Relaxed structures from a DFT study of interstitial O at the Σ5 (210)[001] symmetric tilt grain boundary in CsCl-type NiAl

They can include metastable forms and reference structures, such as a clean host or a free molecule. Learned potentials proposed many of the starting structures, and made any amorphous part.

A slab (Al88Ni88O), relaxed in r2SCAN with the first 24 atoms held:
177
Lattice="5.7275 6.4036 0 -5.7275 6.4036 0 0 0 40.62" pbc="T T F"
Ni -2.148 4.039 18.481
Ni 0.717 4.04 18.481
Ni 3.581 4.039 18.481
Ni 0.717 10.443 18.481
Al -0.716 2.218 19.343
Al -3.579 8.622 19.343
Al -0.715 8.622 19.343
Al 2.149 8.622 19.343
Ni -5.011 6.712 19.749
Ni -2.147 6.712 19.749
Ni 0.717 6.712 19.749
Ni 3.58 6.712 19.749
Al -2.148 4.391 20.841
Al 0.717 4.391 20.841
Al 3.581 4.391 20.841
Al 0.717 10.795 20.841
Ni -3.579 6.17 21.699
Ni -0.716 6.17 21.699
Ni 2.149 6.17 21.699
Ni 5.013 6.17 21.699
Al 0.717 1.718 21.979
Al -2.147 8.121 21.979
Al 0.717 8.121 21.979
Al 3.58 8.121 21.979
O 0.712 2.318 5.31
Al -0.628 1.96 6.367
Al -3.676 8.363 6.367
Al -0.738 8.356 6.505
Al 2.162 8.355 6.505
Ni -2.221 6.638 7.202
Ni 0.711 6.633 7.219
Ni 3.644 6.638 7.202
Ni -5.015 6.521 7.31
Al -3.56 4.661 7.607
Al -0.71 4.742 7.647
Al 2.134 4.742 7.646
Al -0.744 11.065 7.607
Ni -2.048 2.81 8.209
Ni -2.256 9.214 8.207
Ni 0.712 9.192 8.294
Ni 0.712 2.795 8.398
Al -0.739 7.259 9.034
Al 2.163 7.259 9.034
Al -0.709 0.849 9.051
Al -3.593 7.253 9.051
Ni -2.162 5.309 9.634
Ni 0.713 5.314 9.647
Ni 3.588 5.308 9.634
Ni 0.713 11.653 9.646
Al -0.738 9.778 10.227
Al 2.164 9.779 10.227
Al -0.729 3.404 10.264
Al 2.156 3.404 10.263
Ni 0.713 1.497 10.942
Ni -2.156 7.883 10.948
Ni 0.713 7.884 10.931
Ni 3.582 7.883 10.948
Al -3.588 5.95 11.559
Al 5.016 5.95 11.56
Al -0.723 5.957 11.56
Al 2.15 5.957 11.559
Ni -2.155 4.031 12.171
Ni 0.714 4.04 12.187
Ni 3.583 4.031 12.17
Ni 0.714 10.427 12.155
Al -3.58 8.514 12.85
Al -0.715 8.509 12.843
Al 2.144 8.509 12.843
Al -0.719 2.111 12.85
Ni -5.013 6.586 13.488
Ni -2.152 6.575 13.499
Ni 0.715 6.573 13.492
Ni 3.582 6.575 13.499
Al -3.587 4.66 14.106
Al -0.722 4.66 14.111
Al 2.153 4.66 14.111
Al -0.71 11.063 14.106
Ni -2.153 2.73 14.759
Ni 0.716 2.733 14.765
Ni -2.143 9.133 14.758
Ni 0.715 9.132 14.756
Al -0.716 0.829 15.414
Al -3.58 7.233 15.415
Al -0.715 7.231 15.416
Al 2.147 7.232 15.416
Ni -2.152 5.319 16.04
Ni 0.716 5.315 16.035
Ni 3.584 5.318 16.04
Ni 0.716 11.722 16.043
Al -0.718 3.388 16.644
Al 2.151 3.388 16.643
Al -0.713 9.79 16.642
Al 2.146 9.79 16.642
Ni 0.716 1.503 17.352
Ni -2.146 7.905 17.354
Ni 0.716 7.904 17.358
Ni 3.579 7.905 17.354
Al -3.579 5.963 17.975
Al -0.715 5.962 17.973
Al 2.148 5.962 17.973
Al 5.012 5.963 17.975
Ni -0.715 3.609 22.729
Ni 2.149 3.609 22.73
Ni -0.715 10.013 22.73
Ni 2.149 10.013 22.73
Al -2.147 5.535 23.484
Al 0.717 5.535 23.484
Al 3.581 5.535 23.484
Al 0.717 11.939 23.484
Ni -0.716 1.115 24.011
Ni -3.579 7.519 24.011
Ni -0.716 7.519 24.012
Ni 2.148 7.518 24.012
Al -2.148 2.99 24.673
Al 0.716 2.991 24.672
Al -2.147 9.394 24.673
Al 0.716 9.394 24.673
Ni -3.58 4.889 25.365
Ni -0.716 4.889 25.365
Ni 2.148 4.889 25.365
Ni -0.716 11.292 25.365
Al -5.012 6.832 25.957
Al -2.148 6.832 25.957
Al 0.715 6.832 25.957
Al 3.579 6.832 25.957
Ni -0.716 2.335 26.586
Ni -3.58 8.738 26.586
Ni -0.716 8.738 26.587
Ni 2.147 8.738 26.586
Al -2.149 4.257 27.27
Al 0.715 4.258 27.269
Al 3.579 4.257 27.269
Al 0.715 10.661 27.269
Ni -3.581 6.195 27.888
Ni -0.717 6.195 27.888
Ni 2.147 6.195 27.888
Ni 5.01 6.195 27.888
Al 0.715 1.711 28.522
Al -2.149 8.114 28.522
Al 0.715 8.114 28.522
Al 3.579 8.114 28.522
Ni -0.718 3.621 29.192
Ni 2.146 3.621 29.192
Ni -0.718 10.024 29.192
Ni 2.146 10.024 29.192
Al -2.15 5.549 29.806
Al 0.714 5.549 29.806
Al 3.578 5.549 29.806
Al 0.714 11.952 29.806
Ni -0.718 1.063 30.435
Ni -3.582 7.466 30.435
Ni -0.718 7.466 30.435
Ni 2.146 7.466 30.435
Al -2.15 2.99 31.121
Al 0.713 2.99 31.121
Al -2.15 9.393 31.121
Al 0.713 9.393 31.121
Ni -3.583 4.916 31.704
Ni -0.719 4.916 31.704
Ni 2.145 4.916 31.704
Ni -0.719 11.32 31.704
Al -5.014 6.878 32.377
Al -2.15 6.878 32.377
Al 0.713 6.878 32.377
Al 3.577 6.878 32.378
Ni -0.718 2.39 32.995
Ni -3.582 8.794 32.995
Ni -0.718 8.794 32.995
Ni 2.145 8.794 32.995
Al -2.15 4.277 33.717
Al 0.713 4.277 33.717
Al 3.577 4.277 33.717
Al 0.713 10.68 33.717
Ni -3.582 6.189 34.12
Ni -0.718 6.189 34.12
Ni 2.145 6.189 34.12
Ni 5.009 6.189 34.12

A slab (Al88Ni88O), relaxed in r2SCAN with the first 24 atoms held:
177
Lattice="5.7275 6.4036 0 -5.7275 6.4036 0 0 0 40.62" pbc="T T F"
Ni -2.148 4.039 18.481
Ni 0.717 4.04 18.481
Ni 3.581 4.039 18.481
Ni 0.717 10.443 18.481
Al -0.716 2.218 19.343
Al -3.579 8.622 19.343
Al -0.715 8.622 19.343
Al 2.149 8.622 19.343
Ni -5.011 6.712 19.749
Ni -2.147 6.712 19.749
Ni 0.717 6.712 19.749
Ni 3.58 6.712 19.749
Al -2.148 4.391 20.841
Al 0.717 4.391 20.841
Al 3.581 4.391 20.841
Al 0.717 10.795 20.841
Ni -3.579 6.17 21.699
Ni -0.716 6.17 21.699
Ni 2.149 6.17 21.699
Ni 5.013 6.17 21.699
Al 0.717 1.718 21.979
Al -2.147 8.121 21.979
Al 0.717 8.121 21.979
Al 3.58 8.121 21.979
O 2.147 3.549 5.712
Al -3.584 8.369 6.387
Al 2.145 8.364 6.516
Al -0.777 1.942 6.555
Al -0.661 8.346 6.556
Al 2.144 4.592 7.125
Ni 0.756 6.582 7.238
Ni 3.532 6.582 7.238
Ni -5.014 6.661 7.226
Ni -2.152 6.661 7.227
Al -3.583 4.733 7.607
Al -0.736 4.707 7.625
Al -0.702 11.112 7.624
Ni -2.168 2.83 8.32
Ni 0.729 9.234 8.32
Ni 0.671 2.772 8.376
Ni -2.109 9.176 8.376
Al -3.583 7.27 9.043
Al -0.682 7.235 9.065
Al 4.972 7.234 9.065
Al 2.145 7.263 9.064
Ni 0.77 5.24 9.545
Ni 3.52 5.239 9.543
Ni -2.142 5.316 9.616
Ni 0.705 11.719 9.616
Al -0.73 3.4 10.273
Al 2.145 3.36 10.26
Al -0.707 9.804 10.272
Al 2.146 9.817 10.272
Ni 0.684 1.468 10.939
Ni -2.122 7.871 10.939
Ni 0.733 7.893 10.968
Ni 3.558 7.893 10.967
Al -0.689 5.941 11.537
Al 2.146 5.936 11.534
Al 4.981 5.94 11.537
Al -3.582 5.958 11.555
Ni 0.722 4.023 12.181
Ni 3.571 4.022 12.181
Ni -2.144 4.055 12.185
Ni 0.708 10.457 12.185
Al -3.581 8.497 12.84
Al -0.722 2.108 12.853
Al -0.712 8.511 12.852
Al 2.147 8.524 12.862
Ni -5.023 6.574 13.484
Ni -2.138 6.574 13.484
Ni 0.724 6.573 13.486
Ni 3.571 6.573 13.486
Al -3.581 4.665 14.114
Al -0.711 4.659 14.112
Al 2.147 4.654 14.111
Al -0.722 11.062 14.112
Ni -2.145 2.731 14.771
Ni 0.718 2.72 14.762
Ni -2.151 9.123 14.761
Ni 0.713 9.135 14.77
Al -0.718 0.825 15.412
Al -3.58 7.224 15.408
Al -0.713 7.228 15.412
Al 2.148 7.232 15.415
Ni -2.146 5.316 16.043
Ni 0.719 5.319 16.039
Ni 3.578 5.319 16.038
Ni 0.714 11.719 16.043
Al -0.712 3.387 16.645
Al 2.148 3.385 16.644
Al -0.719 9.79 16.645
Al 2.148 9.791 16.646
Ni 0.718 1.499 17.351
Ni -2.149 7.902 17.351
Ni 0.715 7.905 17.353
Ni 3.582 7.905 17.353
Al -3.579 5.961 17.975
Al -0.715 5.962 17.975
Al 2.149 5.963 17.974
Al 5.011 5.962 17.975
Ni -0.715 3.609 22.729
Ni 2.149 3.609 22.73
Ni -0.714 10.013 22.73
Ni 2.149 10.013 22.731
Al -2.147 5.534 23.484
Al 0.717 5.535 23.483
Al 3.581 5.534 23.484
Al 0.717 11.938 23.484
Ni -0.716 1.114 24.011
Ni -3.58 7.518 24.011
Ni -0.716 7.518 24.011
Ni 2.148 7.518 24.012
Al -2.147 2.99 24.672
Al 0.716 2.99 24.672
Al -2.147 9.393 24.672
Al 0.716 9.393 24.672
Ni -3.58 4.888 25.364
Ni -0.716 4.887 25.365
Ni 2.148 4.888 25.364
Ni -0.716 11.291 25.365
Al -5.012 6.831 25.957
Al -2.148 6.831 25.957
Al 0.715 6.831 25.957
Al 3.579 6.831 25.957
Ni -0.716 2.333 26.586
Ni -3.58 8.737 26.586
Ni -0.717 8.737 26.586
Ni 2.147 8.737 26.586
Al -2.149 4.256 27.269
Al 0.715 4.256 27.269
Al 3.579 4.256 27.269
Al 0.715 10.659 27.269
Ni -3.581 6.194 27.887
Ni -0.717 6.194 27.888
Ni 2.146 6.193 27.888
Ni 5.01 6.194 27.888
Al 0.715 1.709 28.521
Al -2.149 8.112 28.521
Al 0.715 8.112 28.521
Al 3.578 8.112 28.521
Ni -0.718 3.619 29.191
Ni 2.146 3.619 29.191
Ni -0.718 10.022 29.191
Ni 2.146 10.022 29.191
Al -2.15 5.546 29.805
Al 0.714 5.546 29.805
Al 3.578 5.546 29.805
Al 0.714 11.95 29.805
Ni -0.718 1.061 30.434
Ni -3.582 7.464 30.434
Ni -0.718 7.464 30.434
Ni 2.146 7.464 30.434
Al -2.15 2.987 31.121
Al 0.713 2.987 31.121
Al -2.15 9.391 31.121
Al 0.713 9.391 31.121
Ni -3.583 4.913 31.704
Ni -0.719 4.913 31.704
Ni 2.145 4.913 31.704
Ni -0.719 11.317 31.703
Al -5.014 6.875 32.377
Al -2.15 6.875 32.377
Al 0.713 6.875 32.377
Al 3.577 6.875 32.377
Ni -0.718 2.387 32.994
Ni -3.582 8.791 32.994
Ni -0.719 8.791 32.994
Ni 2.145 8.791 32.994
Al -2.15 4.274 33.716
Al 0.713 4.274 33.716
Al 3.577 4.274 33.716
Al 0.713 10.678 33.716
Ni -3.582 6.186 34.118
Ni -0.719 6.187 34.119
Ni 2.145 6.187 34.119
Ni 5.009 6.187 34.119
